Relaxed crystal structures

Rb2LiCrI6 (P-3m1), relaxed in r2SCAN:
{"group": "P-3m1", "cell": {"a": 8.059, "c": 7.015}, "sites": [["Rb", "2d", "1/3", "2/3", 0.2969], ["Li", "1a", 0, 0, 0], ["Cr", "1b", 0, 0, 0.5], ["I", "6i", 0.161, 0.839, 0.7298]]}

RbCrCl3 (C2/m), relaxed in r2SCAN:
{"group": "C2/m", "cell": {"a": 12.242, "b": 7.027, "c": 6.233, "beta": 93.35}, "sites": [["Rb", "4i", 0.3338, 0, 0.7626], ["Cr", "2a", 0, 0, 0], ["Cr", "2c", 0, 0, 0.5], ["Cl", "4i", 0.1656, 0, 0.3206], ["Cl", "8j", 0.9207, 0.2391, 0.2171]]}

RbCr2OSe2 (P4/mmm), relaxed in r2SCAN:
{"group": "P4/mmm", "cell": {"a": 4.016, "c": 7.595}, "sites": [["Rb", "1b", 0, 0, 0.5], ["Cr", "2f", 0, 0.5, 0], ["O", "1a", 0, 0, 0], ["Se", "2h", 0.5, 0.5, 0.2247]]}

Rb2CrSe2 (Ibam), relaxed in r2SCAN:
{"group": "Ibam", "cell": {"a": 7.673, "b": 13.25, "c": 6.534}, "sites": [["Rb", "8j", 0.1529, 0.3501, 0], ["Cr", "4a", 0, 0, 0.25], ["Se", "8j", 0.2001, 0.0898, 0]]}

RbCrF4 (P4/mbm), relaxed in r2SCAN:
{"group": "P4/mbm", "cell": {"a": 5.262, "c": 6.439}, "sites": [["Rb", "2c", 0, 0.5, 0.5], ["Cr", "2a", 0, 0, 0], ["F", "4g", 0.3167, 0.8167, 0], ["F", "4e", 0, 0, 0.2916]]}

RbCrON (I212121), relaxed in r2SCAN:
{"group": "I2_12_12_1", "cell": {"a": 5.739, "b": 5.679, "c": 8.173}, "sites": [["Rb", "4c", 0, 0.25, 0.6182], ["Cr", "4c", 0, 0.25, 0.131], ["N", "4a", 0.0687, 0, 0.25], ["O", "4b", 0.25, 0.3265, 0]]}

RbCr2OS2 (Pmma), relaxed in r2SCAN:
{"group": "Pmma", "cell": {"a": 5.591, "b": 7.191, "c": 5.604}, "sites": [["Rb", "2f", 0.25, 0.5, 0.2551], ["Cr", "2a", 0, 0, 0], ["Cr", "2c", 0, 0, 0.5], ["O", "2e", 0.25, 0, 0.2494], ["S", "4k", 0.25, 0.219, 0.7668]]}

RbCr2NS2 (P4/mmm), relaxed in r2SCAN:
{"group": "P4/mmm", "cell": {"a": 3.916, "c": 7.078}, "sites": [["Rb", "1a", 0, 0, 0], ["Cr", "2e", 0, 0.5, 0.5], ["N", "1b", 0, 0, 0.5], ["S", "2h", 0.5, 0.5, 0.2818]]}

RbCrH3 (P63/mmc), relaxed in r2SCAN:
{"group": "P6_3/mmc", "cell": {"a": 6.016, "c": 5.294}, "sites": [["Rb", "2c", "1/3", "2/3", 0.25], ["Cr", "2a", 0, 0, 0], ["H", "6h", 0.8724, 0.7448, 0.25]]}

RbCrH2S (Cmcm), relaxed in r2SCAN:
{"group": "Cmcm", "cell": {"a": 6.612, "b": 12.231, "c": 5.06}, "sites": [["Rb", "4c", 0, 0.6732, 0.25], ["Cr", "4a", 0, 0, 0], ["S", "4c", 0, 0.1608, 0.25], ["H", "8g", 0.1674, 0.9513, 0.25]]}

RbCrH2O (Cmcm), relaxed in r2SCAN:
{"group": "Cmcm", "cell": {"a": 5.661, "b": 11.029, "c": 4.804}, "sites": [["Rb", "4c", 0, 0.6918, 0.25], ["Cr", "4a", 0, 0, 0], ["O", "4c", 0, 0.1362, 0.25], ["H", "8g", 0.2001, 0.9364, 0.25]]}

RbCr2H5S (Amm2), relaxed in r2SCAN:
{"group": "Amm2", "cell": {"a": 4.911, "b": 7.026, "c": 8.928}, "sites": [["Rb", "2a", 0, 0, 0.614], ["Cr", "4c", 0.2525, 0, 0.0133], ["S", "2a", 0, 0, 0.2258], ["H", "4d", 0, 0.1519, 0.9374], ["H", "2b", 0.5, 0, 0.8646], ["H", "4e", 0.5, 0.1616, 0.0773]]}

RbCrO2 (R-3m), relaxed in r2SCAN:
{"group": "R-3m", "cell": {"a": 3.11, "c": 18.614}, "sites": [["Rb", "3a", 0, 0, 0], ["Cr", "3b", 0, 0, 0.5], ["O", "6c", 0, 0, 0.2198]]}
